Relaxed surfaces of GaSn2Bi (I-42d)

Miller indices refer to the conventional cell with roughly a = 6.5 Å, c = 13.2 Å. A slab's termination, or an adsorbate's site, needn't be the most stable one. Unless it was free, the lattice is the bulk crystal's, which may come from another functional.

A (001) slab (4 Bi, 4 Ga and 8 Sn atoms), relaxed in RPBE with the first 10 atoms held:
16
Lattice="6.6213 0 0 0 6.6213 0 0 0 26.1481" pbc="T T F"
Sn 4.303 1.419 5.738
Sn 2.028 6.308 6.749
Ga 6.082 0.264 7.549
Bi 3.155 3.542 7.679
Sn 1.405 1.655 9.319
Sn 5.216 4.966 9.319
Bi 3.311 0 10.989
Ga 0 3.311 10.989
Sn 4.966 1.906 12.659
Sn 1.655 4.715 12.659
Bi 6.545 0.011 14.334
Ga 3.313 3.236 14.332
Sn 4.879 4.768 16.04
Sn 1.77 1.74 16.056
Ga 2.46 5.813 17.01
Bi 0.484 3.845 17.845

A (001) slab with H added as an adsorbate (4 Bi, 4 Ga, 1 H and 8 Sn atoms), relaxed in RPBE with the first 10 atoms held:
17
Lattice="6.6213 0 0 0 6.6213 0 0 0 26.1481" pbc="T T F"
Bi 0.519 3.862 5.802
Ga 2.5 5.838 6.626
Sn 1.818 1.764 7.591
Sn 4.918 4.796 7.606
Bi 0 0 9.319
Ga 3.311 3.311 9.319
Sn 4.966 1.906 10.989
Sn 1.655 4.715 10.989
Bi 3.311 0 12.659
Ga 0 3.311 12.659
Sn 1.335 1.654 14.32
Sn 5.241 4.958 14.358
Bi 3.409 3.131 15.957
Ga 0.089 6.582 16.066
Sn 2.284 5.574 17.367
Sn 4.592 0.858 17.649
H 1.921 4.996 18.992

A (001) slab with H added as an adsorbate (4 Bi, 4 Ga, 1 H and 8 Sn atoms), relaxed in RPBE with the first 10 atoms held:
17
Lattice="6.6213 0 0 0 6.6213 0 0 0 26.1481" pbc="T T F"
Sn 4.303 1.419 5.738
Sn 2.028 6.308 6.749
Ga 6.082 0.264 7.549
Bi 3.155 3.542 7.679
Sn 1.405 1.655 9.319
Sn 5.216 4.966 9.319
Bi 3.311 0 10.989
Ga 0 3.311 10.989
Sn 4.966 1.906 12.659
Sn 1.655 4.715 12.659
Ga 3.277 3.211 14.323
Bi 6.586 0.032 14.358
Sn 5.016 4.603 15.944
Sn 1.712 1.811 16.1
H 3.778 5.552 17.112
Ga 2.042 5.993 17.412
Bi 0.38 3.734 18.003

A (001) slab with H added as an adsorbate (4 Bi, 4 Ga, 1 H and 8 Sn atoms), relaxed in RPBE with the first 10 atoms held:
17
Lattice="6.6213 0 0 0 6.6213 0 0 0 26.1481" pbc="T T F"
Sn 4.303 1.419 5.738
Sn 2.028 6.308 6.749
Ga 6.082 0.264 7.549
Bi 3.155 3.542 7.679
Sn 1.405 1.655 9.319
Sn 5.216 4.966 9.319
Bi 3.311 0 10.989
Ga 0 3.311 10.989
Sn 4.966 1.906 12.659
Sn 1.655 4.715 12.659
Bi 6.529 6.608 14.315
Ga 3.287 3.216 14.351
Sn 1.835 1.59 16.04
Sn 4.817 4.805 16.043
Ga 2.614 5.932 17.457
Bi 0.56 3.853 17.653
H 2.952 6.262 18.979

A (001) slab with OH added as an adsorbate (4 Bi, 4 Ga, 1 H, 1 O and 8 Sn atoms), relaxed in RPBE with the first 10 atoms held:
18
Lattice="6.6213 0 0 0 6.6213 0 0 0 26.1481" pbc="T T F"
Sn 4.303 1.419 5.738
Sn 2.028 6.308 6.749
Ga 6.082 0.264 7.549
Bi 3.155 3.542 7.679
Sn 1.405 1.655 9.319
Sn 5.216 4.966 9.319
Bi 3.311 0 10.989
Ga 0 3.311 10.989
Sn 4.966 1.906 12.659
Sn 1.655 4.715 12.659
Bi 6.587 0.03 14.341
Ga 3.265 3.187 14.325
Sn 5.117 4.508 15.914
Sn 1.649 1.855 16.107
O 3.885 5.732 17.387
Ga 1.904 6.052 17.44
H 4.299 6.613 17.417
Bi 0.367 3.729 18.075

A (001) slab with OH added as an adsorbate (4 Bi, 4 Ga, 1 H, 1 O and 8 Sn atoms), relaxed in RPBE with the first 10 atoms held:
18
Lattice="6.6213 0 0 0 6.6213 0 0 0 26.1481" pbc="T T F"
Bi 0.519 3.862 5.802
Ga 2.5 5.838 6.626
Sn 1.818 1.764 7.591
Sn 4.918 4.796 7.606
Bi 0 0 9.319
Ga 3.311 3.311 9.319
Sn 4.966 1.906 10.989
Sn 1.655 4.715 10.989
Bi 3.311 0 12.659
Ga 0 3.311 12.659
Sn 1.384 1.602 14.335
Sn 5.159 4.893 14.473
Bi 3.836 2.348 15.931
Ga 0.599 6.077 15.859
Sn 3.051 5.104 16.729
O 6.481 0.098 17.679
H 0.452 0.778 18.044
Sn 4.419 0.498 18.411

A (001) slab with OH added as an adsorbate (4 Bi, 4 Ga, 1 H, 1 O and 8 Sn atoms), relaxed in RPBE with the first 10 atoms held:
18
Lattice="6.6213 0 0 0 6.6213 0 0 0 26.1481" pbc="T T F"
Sn 4.303 1.419 5.738
Sn 2.028 6.308 6.749
Ga 6.082 0.264 7.549
Bi 3.155 3.542 7.679
Sn 1.405 1.655 9.319
Sn 5.216 4.966 9.319
Bi 3.311 0 10.989
Ga 0 3.311 10.989
Sn 4.966 1.906 12.659
Sn 1.655 4.715 12.659
Ga 3.228 3.149 14.349
Bi 6.494 6.568 14.314
Sn 1.737 1.598 16.047
Sn 4.827 4.711 16.016
Ga 2.415 5.78 17.432
Bi 0.393 3.709 17.797
O 2.86 6.002 19.223
H 3.443 0.139 19.389

A (001) slab (4 Bi, 4 Ga and 8 Sn atoms), relaxed in RPBE with the first 10 atoms held:
16
Lattice="6.6213 0 0 0 6.6213 0 0 0 26.1481" pbc="T T F"
Bi 0.519 3.862 5.802
Ga 2.5 5.838 6.626
Sn 1.818 1.764 7.591
Sn 4.918 4.796 7.606
Bi 0 0 9.319
Ga 3.311 3.311 9.319
Sn 4.966 1.906 10.989
Sn 1.655 4.715 10.989
Bi 3.311 0 12.659
Ga 0 3.311 12.659
Sn 5.278 5.004 14.322
Sn 1.435 1.698 14.388
Bi 3.213 3.586 15.978
Ga 6.103 0.295 16.133
Sn 2.059 6.339 16.918
Sn 4.323 1.455 17.937
